Relaxed point defects in HfSi2 (Cmcm)

Each is one defect in a periodic cell, named by the atoms that it adds and removes. Nearby atoms may have rearranged, and its site needn't be the most stable one. Unless it was free, the lattice is the bulk crystal's, which may come from another functional.

Ir in place of one Si atom (Hf18IrSi35), relaxed in r2SCAN:
54
Lattice="-5.4832 7.2934 -3.6424 5.4832 7.2934 -3.6424 -1.8277 -7.2934 -7.2848" pbc="T T T"
Si -3.656 3.638 -11.859
Si 0 3.645 -11.841
Hf -1.833 5.752 -11.845
Si -5.493 -0.772 -10.005
Si 1.828 -0.767 -10.015
Si -1.817 -0.74 -9.985
Hf -3.665 1.535 -10.031
Hf 0.007 1.536 -10.031
Si -5.468 3.645 -10.003
Si -1.829 3.638 -10.036
Si 1.816 3.647 -9.996
Si -3.659 6.527 -10.034
Si 0.001 6.525 -10.032
Hf -1.829 8.827 -10.013
Hf -1.828 5.763 -8.263
Si -1.827 -3.645 -8.178
Hf -3.652 -1.529 -8.189
Hf 0.001 -1.534 -8.195
Si -5.487 0.789 -8.196
Si 1.83 0.79 -8.198
Si -1.827 0.882 -8.189
Si 3.656 3.653 -8.189
Hf 1.842 5.762 -8.21
Si -0.003 8.021 -8.177
Hf -0.018 13.052 -8.19
Si -3.605 3.649 -8.144
Si -0.051 3.656 -8.141
Hf -1.826 -5.757 -6.377
Si -1.826 -0.706 -6.379
Hf -3.688 1.536 -6.367
Hf 0.031 1.538 -6.368
Si -5.487 3.643 -6.378
Si 1.831 3.647 -6.374
Ir -1.828 3.692 -6.372
Si -3.621 6.399 -6.373
Si -0.033 6.396 -6.374
Si 3.654 6.547 -6.39
Hf -1.829 8.807 -6.374
Hf 1.823 8.829 -6.367
Si 0.015 10.93 -6.399
Hf -0.015 -1.532 -4.567
Si -1.826 0.856 -4.56
Si 3.653 3.645 -4.551
Si -3.606 3.652 -4.602
Si -0.045 3.652 -4.599
Si -3.66 8.026 -4.569
Si 0.003 8.026 -4.568
Si 3.657 8.066 -4.553
Si 1.829 0.728 -4.535
Hf -1.822 5.772 -4.484
Hf 1.841 5.762 -4.541
Hf 0.007 1.538 -2.721
Si -1.826 3.641 -2.71
Si 1.812 3.642 -2.744
